Relaxed structures: Pb(001) on Ti-ended CaTiO3(010) (orthorhombic perovskite structure)

The metal film is strained to fit the substrate, and the learned potential PET-MAD placed it. DFT then relaxed the substrate's upper half and the film's two nearest planes, with the rest of the film rigid.

The interface (32 Ca, 96 O, 36 Pb and 32 Ti atoms), relaxed in r2SCAN+rVV10:
196
Lattice="10.701 0 0 0 10.8694 0 0 0 34.8195" pbc="T T F"
O 3.022 2.584 5.5
O 8.372 2.584 5.5
O 5.005 5.302 5.5
O 10.356 5.302 5.5
O 3.022 8.019 5.5
O 8.372 8.019 5.5
O 5.005 10.736 5.5
O 10.356 10.736 5.5
Ca 2.761 0.269 5.69
Ca 8.112 0.269 5.69
Ca 5.267 2.986 5.691
Ca 10.617 2.986 5.691
Ca 2.761 5.704 5.69
Ca 8.112 5.704 5.69
Ca 5.267 8.421 5.691
Ca 10.617 8.421 5.691
O 1.079 1.613 7.121
O 6.429 1.613 7.121
O 1.599 4.331 7.121
O 6.949 4.331 7.121
O 1.079 7.048 7.121
O 6.429 7.048 7.121
O 1.599 9.766 7.121
O 6.949 9.766 7.121
Ti 0.002 0.054 7.351
Ti 5.352 0.054 7.351
Ti 2.675 2.772 7.351
Ti 8.026 2.772 7.351
Ti 0.002 5.489 7.351
Ti 5.352 5.489 7.351
Ti 2.675 8.206 7.351
Ti 8.026 8.206 7.351
O 3.757 1.084 7.67
O 9.107 1.084 7.67
O 4.271 3.801 7.67
O 9.622 3.801 7.67
O 3.757 6.518 7.67
O 9.107 6.518 7.67
O 4.271 9.235 7.67
O 9.622 9.235 7.67
O 0.398 0.097 9.313
O 5.749 0.097 9.313
Ca 5.316 2.488 9.345
Ca 10.667 2.488 9.345
O 2.278 2.814 9.313
O 7.628 2.814 9.313
Ca 2.71 5.206 9.345
Ca 8.061 5.206 9.345
O 0.398 5.531 9.313
O 5.749 5.531 9.313
Ca 5.316 7.923 9.345
Ca 10.667 7.923 9.345
O 2.278 8.249 9.313
O 7.628 8.249 9.313
Ca 2.71 10.64 9.345
Ca 8.061 10.64 9.345
O 3.794 1.139 10.911
O 9.144 1.139 10.911
O 4.232 3.857 10.911
O 9.583 3.857 10.911
O 3.794 6.574 10.911
O 9.144 6.574 10.911
O 4.232 9.291 10.911
O 9.583 9.291 10.911
Ti 2.67 2.702 11.201
Ti 8.021 2.702 11.201
Ti 0.005 5.419 11.201
Ti 5.355 5.419 11.201
Ti 2.67 8.137 11.201
Ti 8.021 8.137 11.201
Ti 0.005 10.854 11.201
Ti 5.355 10.854 11.201
O 1.117 1.579 11.523
O 6.468 1.579 11.523
O 1.558 4.296 11.523
O 6.908 4.296 11.523
O 1.117 7.013 11.523
O 6.468 7.013 11.523
O 1.558 9.731 11.523
O 6.908 9.731 11.523
Ca 2.623 0.232 13.137
Ca 7.97 0.228 13.134
O 3.099 2.609 13.131
O 8.452 2.606 13.127
Ca 0.061 2.944 13.136
Ca 5.406 2.946 13.138
O 4.922 5.326 13.128
O 10.284 5.326 13.123
Ca 2.616 5.67 13.135
Ca 7.973 5.667 13.133
O 3.096 8.046 13.131
O 8.451 8.049 13.125
Ca 0.06 8.386 13.135
Ca 5.403 8.389 13.132
O 4.931 10.763 13.128
O 10.281 10.764 13.13
O 1.128 1.549 14.712
O 6.485 1.544 14.701
O 1.553 4.264 14.704
O 6.901 4.267 14.704
O 1.128 6.989 14.712
O 6.478 6.982 14.685
O 1.545 9.699 14.697
O 6.9 9.701 14.708
Ti 5.338 0.045 15.003
Ti 10.688 0.049 14.999
Ti 2.702 2.763 15.005
Ti 8.04 2.763 14.99
Ti 5.33 5.493 14.989
Ti 10.689 5.475 14.987
Ti 2.69 8.209 15.004
Ti 8.044 8.196 14.99
O 9.582 3.842 15.346
O 9.15 6.56 15.339
O 3.801 1.125 15.353
O 9.158 1.125 15.363
O 4.236 3.846 15.364
O 3.796 6.565 15.365
O 4.231 9.279 15.352
O 9.574 9.279 15.356
O 0.462 0.069 16.948
O 5.766 0.085 16.944
O 2.26 2.783 16.942
O 7.592 2.796 16.926
O 0.44 5.519 16.913
O 5.805 5.557 16.93
O 7.581 8.218 16.929
Ca 10.636 2.516 17.018
Ca 2.759 5.217 17.034
Ca 8.119 5.22 17.004
Ca 10.632 7.936 16.997
Ca 5.253 7.976 17.049
O 2.245 8.29 16.956
Ca 8.091 10.665 17.021
Ca 5.266 2.495 17.051
Ca 2.785 10.685 17.063
O 9.25 1.254 18.52
O 4.174 3.992 18.527
O 9.515 3.98 18.508
O 3.866 6.699 18.541
O 9.213 6.687 18.503
O 9.527 9.395 18.517
O 3.882 1.27 18.598
O 4.162 9.423 18.591
Ti 7.955 2.626 18.729
Ti 0.089 5.34 18.715
Ti 5.433 5.34 18.712
Ti 7.97 8.053 18.725
Ti 0.042 10.783 18.742
Ti 2.597 2.617 18.771
Ti 2.587 8.043 18.772
Ti 5.457 10.76 18.784
O 1.179 1.547 19.148
O 6.54 1.567 19.102
O 1.524 4.295 19.069
O 6.882 4.285 19.09
O 1.126 7.011 19.078
O 6.905 9.705 19.083
O 6.497 7.011 19.17
O 1.546 9.757 19.245
Pb 2.37 10.758 21.345
Pb 6.059 7.371 21.682
Pb 6.036 3.685 21.785
Pb 9.523 7.418 21.83
Pb 9.605 0.143 21.885
Pb 2.608 3.631 21.89
Pb 9.545 3.685 21.854
Pb 5.847 0.048 21.998
Pb 2.618 7.334 21.952
Pb 0.687 5.523 23.939
Pb 0.716 1.931 24.017
Pb 7.819 5.537 24.021
Pb 0.708 9.141 23.993
Pb 7.816 1.904 24.086
Pb 4.271 5.485 24.102
Pb 7.842 9.215 24.082
Pb 4.258 1.879 24.164
Pb 4.246 9.141 24.203
Pb 2.488 0.089 26.591
Pb 6.055 0.089 26.591
Pb 9.622 0.089 26.591
Pb 2.488 3.713 26.591
Pb 6.055 3.713 26.591
Pb 9.622 3.713 26.591
Pb 2.488 7.336 26.591
Pb 6.055 7.336 26.591
Pb 9.622 7.336 26.591
Pb 0.705 1.901 29.068
Pb 4.272 1.901 29.068
Pb 7.839 1.901 29.068
Pb 0.705 5.524 29.068
Pb 4.272 5.524 29.068
Pb 7.839 5.524 29.068
Pb 0.705 9.147 29.068
Pb 4.272 9.147 29.068
Pb 7.839 9.147 29.068

The strained film alone (36 Pb atoms), relaxed in r2SCAN+rVV10:
36
Lattice="10.701 0 0 0 10.8694 0 0 0 34.8195" pbc="T T F"
Pb 2.477 0.044 21.797
Pb 6.029 0.112 21.846
Pb 9.592 0.096 21.844
Pb 6.048 3.709 21.839
Pb 9.617 3.711 21.843
Pb 2.478 7.279 21.837
Pb 6.035 7.34 21.85
Pb 9.631 7.327 21.842
Pb 2.509 3.724 21.852
Pb 0.718 1.883 24.019
Pb 7.836 1.9 24.046
Pb 0.695 5.512 24.047
Pb 4.279 5.532 24.048
Pb 7.833 5.524 24.035
Pb 7.817 9.137 24.027
Pb 0.703 9.155 24.02
Pb 4.234 9.169 24.009
Pb 4.288 1.913 24.067
Pb 2.488 0.089 26.591
Pb 6.055 0.089 26.591
Pb 9.622 0.089 26.591
Pb 2.488 3.713 26.591
Pb 6.055 3.713 26.591
Pb 9.622 3.713 26.591
Pb 2.488 7.336 26.591
Pb 6.055 7.336 26.591
Pb 9.622 7.336 26.591
Pb 0.705 1.901 29.068
Pb 4.272 1.901 29.068
Pb 7.839 1.901 29.068
Pb 0.705 5.524 29.068
Pb 4.272 5.524 29.068
Pb 7.839 5.524 29.068
Pb 0.705 9.147 29.068
Pb 4.272 9.147 29.068
Pb 7.839 9.147 29.068

The substrate's slab alone (32 Ca, 96 O and 32 Ti atoms), relaxed in r2SCAN+rVV10:
160
Lattice="10.701 0 0 0 10.8694 0 0 0 34.8195" pbc="T T F"
O 3.022 2.584 5.5
O 8.372 2.584 5.5
O 5.005 5.302 5.5
O 10.356 5.302 5.5
O 3.022 8.019 5.5
O 8.372 8.019 5.5
O 5.005 10.736 5.5
O 10.356 10.736 5.5
Ca 2.761 0.269 5.69
Ca 8.112 0.269 5.69
Ca 5.267 2.986 5.691
Ca 10.617 2.986 5.691
Ca 2.761 5.704 5.69
Ca 8.112 5.704 5.69
Ca 5.267 8.421 5.691
Ca 10.617 8.421 5.691
O 1.079 1.613 7.121
O 6.429 1.613 7.121
O 1.599 4.331 7.121
O 6.949 4.331 7.121
O 1.079 7.048 7.121
O 6.429 7.048 7.121
O 1.599 9.766 7.121
O 6.949 9.766 7.121
Ti 0.002 0.054 7.351
Ti 5.352 0.054 7.351
Ti 2.675 2.772 7.351
Ti 8.026 2.772 7.351
Ti 0.002 5.489 7.351
Ti 5.352 5.489 7.351
Ti 2.675 8.206 7.351
Ti 8.026 8.206 7.351
O 3.757 1.084 7.67
O 9.107 1.084 7.67
O 4.271 3.801 7.67
O 9.622 3.801 7.67
O 3.757 6.518 7.67
O 9.107 6.518 7.67
O 4.271 9.235 7.67
O 9.622 9.235 7.67
O 0.398 0.097 9.313
O 5.749 0.097 9.313
Ca 5.316 2.488 9.345
Ca 10.667 2.488 9.345
O 2.278 2.814 9.313
O 7.628 2.814 9.313
Ca 2.71 5.206 9.345
Ca 8.061 5.206 9.345
O 0.398 5.531 9.313
O 5.749 5.531 9.313
Ca 5.316 7.923 9.345
Ca 10.667 7.923 9.345
O 2.278 8.249 9.313
O 7.628 8.249 9.313
Ca 2.71 10.64 9.345
Ca 8.061 10.64 9.345
O 3.794 1.139 10.911
O 9.144 1.139 10.911
O 4.232 3.857 10.911
O 9.583 3.857 10.911
O 3.794 6.574 10.911
O 9.144 6.574 10.911
O 4.232 9.291 10.911
O 9.583 9.291 10.911
Ti 2.67 2.702 11.201
Ti 8.021 2.702 11.201
Ti 0.005 5.419 11.201
Ti 5.355 5.419 11.201
Ti 2.67 8.137 11.201
Ti 8.021 8.137 11.201
Ti 0.005 10.854 11.201
Ti 5.355 10.854 11.201
O 1.117 1.579 11.523
O 6.468 1.579 11.523
O 1.558 4.296 11.523
O 6.908 4.296 11.523
O 1.117 7.013 11.523
O 6.468 7.013 11.523
O 1.558 9.731 11.523
O 6.908 9.731 11.523
Ca 2.619 0.235 13.14
Ca 7.97 0.235 13.14
O 3.101 2.604 13.118
O 8.451 2.604 13.118
Ca 0.055 2.952 13.139
Ca 5.405 2.952 13.139
O 4.923 5.322 13.117
O 10.274 5.322 13.117
Ca 2.619 5.67 13.14
Ca 7.97 5.67 13.14
O 3.101 8.039 13.118
O 8.451 8.039 13.118
Ca 0.055 8.387 13.139
Ca 5.405 8.387 13.139
O 4.923 10.756 13.117
O 10.274 10.756 13.117
O 1.13 1.533 14.683
O 6.48 1.533 14.683
O 1.543 4.25 14.683
O 6.893 4.25 14.683
O 1.13 6.967 14.683
O 6.48 6.967 14.683
O 1.543 9.685 14.683
O 6.893 9.685 14.683
Ti 5.329 0.068 14.989
Ti 10.679 0.068 14.989
Ti 2.694 2.785 14.989
Ti 8.044 2.785 14.989
Ti 5.329 5.502 14.989
Ti 10.679 5.502 14.989
Ti 2.694 8.22 14.989
Ti 8.044 8.22 14.989
O 3.797 1.116 15.343
O 9.148 1.116 15.343
O 4.226 3.834 15.343
O 9.576 3.834 15.343
O 3.797 6.551 15.343
O 9.148 6.551 15.343
O 4.226 9.268 15.343
O 9.576 9.268 15.343
O 0.432 0.071 16.919
O 5.782 0.071 16.919
O 2.24 2.788 16.919
O 7.591 2.788 16.919
O 0.432 5.506 16.919
O 5.782 5.506 16.919
O 2.24 8.223 16.919
O 7.591 8.223 16.919
Ca 5.258 2.539 17.064
Ca 10.609 2.539 17.064
Ca 2.764 5.256 17.064
Ca 8.115 5.256 17.064
Ca 5.258 7.974 17.064
Ca 10.609 7.974 17.064
Ca 2.764 10.691 17.064
Ca 8.115 10.691 17.064
O 3.883 1.285 18.558
O 9.233 1.285 18.558
O 4.139 4.002 18.558
O 9.49 4.002 18.558
O 3.883 6.719 18.558
O 9.233 6.719 18.558
O 4.139 9.437 18.558
O 9.49 9.437 18.558
Ti 2.574 2.629 18.724
Ti 7.925 2.629 18.724
Ti 0.097 5.346 18.724
Ti 5.448 5.346 18.724
Ti 2.574 8.063 18.724
Ti 7.925 8.063 18.724
Ti 0.097 10.781 18.724
Ti 5.448 10.781 18.724
O 1.166 1.545 19.089
O 6.516 1.545 19.089
O 1.506 4.263 19.089
O 6.856 4.263 19.089
O 1.166 6.98 19.089
O 6.516 6.98 19.089
O 1.506 9.697 19.089
O 6.856 9.697 19.089

The strained film alone (36 Pb atoms), relaxed in r2SCAN+rVV10:
36
Lattice="10.701 0 0 0 10.8694 0 0 0 34.8195" pbc="T T F"
Pb 2.457 0.094 21.505
Pb 6.024 0.094 21.505
Pb 9.591 0.094 21.505
Pb 2.457 3.717 21.505
Pb 6.024 3.717 21.505
Pb 9.591 3.717 21.505
Pb 2.457 7.34 21.505
Pb 6.024 7.34 21.505
Pb 9.591 7.34 21.505
Pb 0.673 1.905 23.712
Pb 4.24 1.905 23.712
Pb 7.807 1.905 23.712
Pb 0.673 5.528 23.712
Pb 4.24 5.528 23.712
Pb 7.807 5.528 23.712
Pb 0.673 9.152 23.712
Pb 4.24 9.152 23.712
Pb 7.807 9.152 23.712
Pb 2.458 0.098 26.267
Pb 6.025 0.098 26.267
Pb 9.591 0.098 26.267
Pb 2.458 3.721 26.267
Pb 6.025 3.721 26.267
Pb 9.591 3.721 26.267
Pb 2.458 7.344 26.267
Pb 6.025 7.344 26.267
Pb 9.591 7.344 26.267
Pb 0.674 1.909 28.743
Pb 4.241 1.909 28.743
Pb 7.808 1.909 28.743
Pb 0.674 5.532 28.743
Pb 4.241 5.532 28.743
Pb 7.808 5.532 28.743
Pb 0.674 9.155 28.743
Pb 4.241 9.155 28.743
Pb 7.808 9.155 28.743
